Relaxed structures from a DFT study of a Si dangling bond (backed by three Si) near the interface of HfO2 on Si(001)

They can include metastable forms and reference structures, such as a clean host or a free molecule. Learned potentials proposed many of the starting structures, and made any amorphous part.

A reaction's end (H5Hf39O90Si104, net moment 1 μB), relaxed in HSE06:
238
Lattice="10.8885 0 0 0 10.8885 0 -0.3885 -0.5417 31.6355" pbc="T T T"
O 1.338 9.365 0.179
O 1.188 4.151 0.301
Si 7.638 8.403 0.392
Si 0.166 10.489 0.405
Si 5.375 10.736 0.444
Si 2.403 3.08 0.554
Si 5.835 4.979 0.733
Si 10.869 5.196 0.659
Si 2.397 8.235 0.705
Si 7.45 3.191 0.765
Si 1.235 1.322 1.687
Si 9.332 9.488 1.699
Si 6.544 1.349 1.867
Si 9.308 4.039 1.94
Si 3.979 4.11 1.932
Si 6.697 6.807 1.897
Si 3.936 9.519 1.886
Si 1.142 6.756 1.974
Si 8.023 -0.012 3.119
Si 2.554 0.027 3.18
Si 10.73 2.611 3.151
Si 5.285 8.135 3.23
Si 10.63 8.16 3.204
Si 5.219 2.668 3.292
Si 2.591 5.45 3.272
Si 8.052 5.485 3.298
Si 9.361 1.311 4.546
Si 1.197 4.022 4.529
Si 1.161 9.529 4.519
Si 6.672 9.522 4.527
Si 3.877 1.324 4.632
Si 6.631 4.074 4.573
Si 3.916 6.812 4.621
Si 9.386 6.814 4.657
Si 5.295 -0.037 5.914
Si 10.705 -0.032 5.922
Si 8.008 2.695 5.901
Si 5.272 5.423 5.949
Si 10.763 5.404 5.922
Si 2.521 8.174 5.915
Si 7.99 8.176 5.944
Si 2.528 2.703 5.952
Si 1.167 1.336 7.284
Si 6.645 1.335 7.28
Si 3.905 4.061 7.307
Si 9.373 4.056 7.258
Si 1.207 6.777 7.298
Si 6.637 6.801 7.284
Si 3.915 9.504 7.265
Si 9.356 9.509 7.311
Si 2.554 -0.021 8.606
Si 5.279 2.689 8.646
Si 10.714 2.706 8.637
Si 8.018 5.431 8.6
Si 5.258 8.14 8.634
Si 10.715 8.131 8.65
Si 7.992 -0.021 8.665
Si 2.56 5.423 8.677
Si 3.89 1.322 9.99
Si 9.366 1.356 10.001
Si 1.182 4.047 10.023
Si 6.663 4.085 9.958
Si 3.937 6.781 10.024
Si 9.359 6.757 10.007
Si 1.216 9.504 9.972
Si 6.605 9.494 10.007
Si -0.129 -0.008 11.317
Si 8.02 2.754 11.327
Si 7.951 8.09 11.34
Si 2.564 8.155 11.348
Si 5.228 -0.034 11.363
Si 2.545 2.671 11.372
Si 5.307 5.397 11.355
Si 10.725 5.415 11.39
Si 6.584 1.431 12.604
Si 9.357 9.496 12.566
Si 3.941 4.025 12.695
Si 1.246 6.776 12.709
Si 1.196 1.317 12.771
Si 9.368 4.06 12.773
Si 6.629 6.728 12.778
Si 3.883 9.487 12.77
Si 7.987 0.043 13.781
Si 10.702 8.158 13.943
Si -0.124 2.719 14.137
Si 5.274 2.698 14.106
Si 2.648 5.411 14.06
Si 5.228 8.085 14.107
Si 2.547 -0.032 14.176
Si 7.995 5.372 14.177
Si 6.68 9.597 15.129
Si 9.246 1.312 15.271
Si 9.46 6.781 15.372
Si 1.133 9.419 15.43
Si 3.966 1.31 15.536
Si 1.319 4.082 15.47
Si 6.598 4.023 15.578
Si 3.944 6.708 15.587
Si 8.111 8.352 16.413
Si 1.982 7.555 16.543
Si 10.325 10.599 16.547
Si 5.55 -0.007 16.723
Si 7.687 2.29 16.744
Si 0.299 5.827 16.658
Si 2.907 2.963 16.861
Si 5.144 5.2 17.076
O 9.178 9.487 17.185
O 6.64 1.112 17.283
O 6.98 7.674 17.316
O 4.019 4.026 17.526
H 8.384 2.826 17.936
O 4.998 9.918 17.945
O 10.575 0.429 18.007
O -0.139 5.323 18.123
O 2.329 2.324 18.248
O 5.721 5.764 18.5
H 1.647 6.914 18.975
Hf 5.961 8.018 19.013
Hf 9.219 10.238 19.298
Hf 0.987 1.406 19.442
O 7.708 8.991 19.404
O 3.888 7.921 19.533
O 1.659 10.303 19.525
H 1.248 7.056 19.594
Hf 3.665 10.019 19.691
O 10.563 2.839 19.788
O 8.073 0.898 19.882
O 4.323 1.081 19.927
Hf 10.092 4.857 19.936
O 8.572 6.162 19.859
O 5.957 3.03 20.044
Hf 3.929 3.181 20.217
O 10.098 8.759 20.312
Hf 6.81 4.97 20.441
O 2.465 4.566 20.483
O 8.49 3.786 20.632
O 5.472 9.743 20.609
O 6.501 7.134 20.715
O 10.476 0.392 20.766
Hf 6.234 0.902 20.774
O 2.078 1.99 21.05
O 4.792 5.082 21.041
Hf 3.309 6.637 21.113
Hf 8.358 7.859 21.165
Hf 9.197 2.02 21.368
O 0.321 5.312 21.517
Hf 0.839 9.609 21.483
O 1.51 7.69 21.642
O 2.929 10.103 21.617
O 7.59 9.916 21.89
O 7.302 1.946 22.183
O 4.029 2.902 22.24
Hf 1.633 3.837 22.271
O 4.401 7.691 22.291
O 9.118 6.381 22.429
O 6.879 4.966 22.487
O 5.223 0.488 22.637
O -0.245 2.846 22.55
Hf 3.176 0.89 22.737
Hf 5.674 9.132 22.748
O 3.017 5.465 22.919
O 10.167 8.768 22.859
Hf 0.136 6.793 23.003
Hf 4.995 4.558 23.215
O 7.391 7.983 23.234
O 1.069 -0.215 23.258
O 9.223 0.78 23.39
O 2.016 2.286 23.661
Hf 8.594 9.778 23.712
Hf 7.818 6.028 24.02
Hf 0.194 1.506 24.083
Hf 6.754 1.514 24.092
O 0.847 5.07 24.051
O 5.956 3.269 24.393
O 1.614 7.751 24.366
O 6.649 10.381 24.429
O 3.293 -0.232 24.487
O 5.718 6.015 24.511
O 4.954 8.605 24.749
O 9.918 6.672 24.844
Hf 2.598 6.016 24.941
O 3.652 4.27 25.078
O 8.534 4.44 25.219
Hf 1.648 9.604 25.264
O 0.238 2.881 25.54
O 5.109 1.36 25.595
O 8.841 9.63 25.702
O 0.719 0.428 25.786
O 7.969 1.535 25.759
Hf 10.502 4.824 25.768
O 7.638 7.065 25.839
Hf 4.78 10.293 25.884
Hf 5.664 7.275 26.101
Hf 4.37 3.024 26.396
O 1.402 5.675 26.541
O 3.648 6.843 26.487
Hf 9.4 7.792 26.567
O 0.329 8.744 26.729
O 3.051 9.508 26.776
Hf 7.794 3.304 26.857
O 5.933 4.193 26.903
O 6.212 9.206 27.046
Hf 8.011 -0.117 27.311
O 2.507 2.714 27.344
Hf 0.479 1.845 27.357
O 9.774 3.406 27.357
O 9.89 6.012 27.511
O 4.498 0.329 27.941
O 9.822 0.512 27.862
O 7.109 1.713 28.028
Hf 2.325 6.668 28.114
O 6.102 6.745 28.118
O 8.896 8.921 28.211
O 1.433 0.232 28.544
O 7.82 4.341 28.739
O 3.67 5.294 28.684
Hf -0.072 9.74 28.687
O 4.73 2.958 28.77
Hf 3.12 9.94 28.787
Hf 5.846 4.896 28.888
Hf 10.087 4.642 29.022
O 1.644 8.47 28.979
O 0.529 2.991 29.086
O 6.936 -0.434 29.177
Hf 2.502 3.628 29.164
O 1.199 5.373 29.181
Hf 6.361 8.494 29.178
Hf 5.638 1.173 29.275
O 4.385 8.48 29.263
O 7.48 7.384 30.501
O 10.225 10.246 30.523
O 4.462 0.009 30.672
O 2.763 2.444 30.753
O 5.372 4.853 30.809
H 7.277 2.307 30.924
O 9.78 5.117 30.921
H 2.658 7.017 31.185
O 6.099 9.045 31.606

A reaction's end (H5Hf39O90Si104, net moment 1 μB), relaxed in HSE06:
238
Lattice="10.8885 0 0 0 10.8885 0 -0.3885 -0.5417 31.6355" pbc="T T T"
O 1.334 9.368 0.179
O 1.183 4.152 0.301
Si 7.635 8.405 0.396
Si 0.163 10.494 0.402
Si 5.369 10.734 0.443
Si 2.401 3.086 0.554
Si 5.831 4.984 0.733
Si 10.866 5.2 0.657
Si 2.392 8.239 0.708
Si 7.444 3.195 0.766
Si 1.231 1.328 1.686
Si 9.327 9.495 1.699
Si 6.535 1.352 1.866
Si 9.303 4.046 1.938
Si 3.974 4.119 1.933
Si 6.691 6.812 1.899
Si 3.929 9.524 1.889
Si 1.135 6.76 1.975
Si 8.016 -0.005 3.119
Si 10.724 2.618 3.15
Si 2.547 0.033 3.181
Si 5.279 8.14 3.232
Si 10.623 8.166 3.204
Si 5.212 2.674 3.291
Si 2.584 5.457 3.274
Si 8.046 5.49 3.298
Si 9.353 1.319 4.545
Si 1.189 4.03 4.53
Si 1.153 9.537 4.519
Si 6.664 9.53 4.528
Si 3.868 1.332 4.633
Si 6.624 4.08 4.573
Si 3.909 6.82 4.623
Si 9.377 6.821 4.657
Si 5.287 -0.029 5.915
Si 10.696 -0.024 5.922
Si 7.999 2.704 5.902
Si 5.264 5.431 5.949
Si 10.753 5.412 5.923
Si 2.514 8.183 5.916
Si 7.981 8.183 5.945
Si 2.519 2.71 5.954
Si 1.157 1.345 7.285
Si 6.635 1.345 7.281
Si 3.896 4.07 7.308
Si 9.363 4.065 7.261
Si 1.198 6.788 7.298
Si 6.627 6.81 7.285
Si 3.905 9.515 7.268
Si 9.346 9.519 7.31
Si 2.544 -0.01 8.61
Si 5.269 2.699 8.648
Si 10.703 2.714 8.639
Si 8.008 5.442 8.603
Si 5.247 8.149 8.636
Si 10.706 8.143 8.649
Si 7.982 -0.011 8.664
Si 2.549 5.434 8.676
Si 3.879 1.334 9.994
Si 9.353 1.364 10.003
Si 1.171 4.058 10.021
Si 6.651 4.097 9.961
Si 3.923 6.792 10.025
Si 9.351 6.769 10.007
Si 1.202 9.516 9.976
Si 6.595 9.505 10.007
Si 10.746 0.005 11.326
Si 8.008 2.764 11.328
Si 7.945 8.104 11.339
Si 5.218 -0.024 11.363
Si 2.533 2.688 11.375
Si 5.291 5.409 11.357
Si 10.714 5.424 11.39
Si 2.548 8.165 11.351
Si 6.57 1.442 12.605
Si 9.344 9.508 12.578
Si 3.924 4.042 12.703
Si 1.233 6.782 12.713
Si 1.181 1.343 12.775
Si 9.357 4.07 12.772
Si 6.614 6.745 12.768
Si 3.871 9.498 12.767
Si 7.974 0.062 13.788
Si 10.685 8.154 13.949
Si 5.255 2.707 14.107
Si 2.637 5.423 14.073
Si 5.214 8.094 14.104
Si 2.532 -0.014 14.166
Si -0.135 2.749 14.154
Si 7.97 5.377 14.163
Si 6.649 9.622 15.123
Si 9.225 1.341 15.277
Si 9.409 6.794 15.366
Si 1.096 9.457 15.406
Si 3.941 1.327 15.538
Si 1.304 4.125 15.504
Si 6.576 4.035 15.574
Si 3.935 6.717 15.59
Si 8.074 8.378 16.404
Si 10.297 -0.266 16.54
Si 1.957 7.66 16.621
Si 5.523 0.007 16.725
Si 7.659 2.305 16.748
Si 0.238 5.908 16.7
Si 2.894 2.984 16.872
Si 5.134 5.213 17.08
H 0.276 7.584 17.146
O 9.136 9.521 17.171
O 6.612 1.127 17.287
O 6.952 7.687 17.31
O 4.017 4.034 17.539
H 8.353 2.845 17.942
O 4.976 9.924 17.945
O 10.575 0.426 18.007
H 2.267 8.002 18.022
O -0.046 5.354 18.183
O 2.334 2.33 18.259
O 5.723 5.766 18.505
Hf 5.965 8.009 19.025
Hf 9.216 10.234 19.293
Hf 0.989 1.403 19.443
O 7.713 8.977 19.402
O 1.668 10.307 19.527
O 3.901 7.908 19.569
Hf 3.672 10.016 19.699
O 10.56 2.833 19.784
O 8.577 6.147 19.847
O 8.073 0.894 19.882
O 4.319 1.077 19.943
O 5.961 3.02 20.044
Hf 10.104 4.85 19.957
Hf 3.931 3.183 20.214
O 10.101 8.756 20.299
Hf 6.823 4.96 20.447
O 2.476 4.576 20.485
O 8.497 3.777 20.648
O 5.485 9.741 20.609
O 6.514 7.123 20.724
O 10.481 0.382 20.763
Hf 6.236 0.908 20.775
O 4.808 5.069 21.048
O 2.079 1.99 21.05
Hf 3.332 6.63 21.133
Hf 8.374 7.853 21.162
Hf 9.206 2.009 21.373
O 0.333 5.283 21.533
Hf 0.846 9.588 21.466
O 1.51 7.654 21.57
O 2.934 10.085 21.622
O 7.613 9.896 21.885
O 7.31 1.937 22.188
O 4.027 2.899 22.24
Hf 1.652 3.822 22.279
O 4.417 7.684 22.317
O 9.132 6.365 22.417
O 6.892 4.95 22.494
O 5.232 0.481 22.639
O -0.23 2.83 22.551
Hf 3.185 0.877 22.733
O 10.182 8.748 22.843
Hf 5.695 9.125 22.75
O 3.031 5.456 22.927
Hf 0.152 6.777 22.992
Hf 5.007 4.547 23.22
O 7.41 7.971 23.238
O 1.074 -0.233 23.254
O 9.232 0.769 23.389
O 2.03 2.268 23.668
Hf 8.613 9.764 23.709
Hf 7.834 6.019 24.017
Hf 0.205 1.49 24.082
Hf 6.766 1.5 24.097
O 0.862 5.058 24.054
O 1.628 7.744 24.34
O 5.951 3.251 24.402
O 6.671 10.367 24.418
O 3.305 -0.244 24.484
O 5.735 6.001 24.514
O 9.931 6.661 24.836
O 4.975 8.597 24.753
Hf 2.609 6.011 24.943
O 3.661 4.266 25.081
O 8.546 4.428 25.22
Hf 1.658 9.594 25.255
O 0.247 2.869 25.538
O 5.127 1.34 25.601
O 8.857 9.621 25.699
O 0.734 0.417 25.786
O 7.982 1.524 25.762
Hf 10.515 4.813 25.766
O 7.654 7.054 25.84
Hf 4.785 10.279 25.891
Hf 5.68 7.263 26.1
Hf 4.388 3.014 26.387
O 1.412 5.674 26.542
O 3.66 6.842 26.484
Hf 9.417 7.782 26.564
O 0.346 8.731 26.722
O 3.056 9.503 26.776
Hf 7.809 3.294 26.861
O 5.947 4.183 26.904
O 6.227 9.198 27.047
Hf 8.023 -0.128 27.311
O 2.523 2.704 27.339
Hf 0.494 1.836 27.355
O 9.788 3.398 27.358
O 9.903 6.002 27.509
O 4.509 0.317 27.944
O 9.834 0.504 27.858
O 7.12 1.702 28.029
Hf 2.341 6.666 28.113
O 6.117 6.735 28.119
O 8.912 8.912 28.207
O 1.443 0.226 28.546
O 7.832 4.331 28.741
O 3.685 5.287 28.676
Hf -0.062 9.732 28.687
O 4.744 2.949 28.775
Hf 3.128 9.935 28.792
Hf 5.859 4.886 28.889
Hf 10.105 4.636 29.021
O 1.65 8.464 28.982
O 0.545 2.985 29.082
O 6.947 -0.444 29.18
Hf 2.518 3.621 29.158
O 1.216 5.368 29.18
Hf 6.364 8.486 29.177
Hf 5.65 1.164 29.275
O 4.388 8.463 29.255
O 7.482 7.384 30.507
O 10.227 10.248 30.519
O 4.457 -0.003 30.665
O 2.768 2.449 30.757
O 5.374 4.855 30.808
H 7.271 2.31 30.925
O 9.785 5.121 30.915
H 2.654 7.019 31.19
O 6.093 9.043 31.608
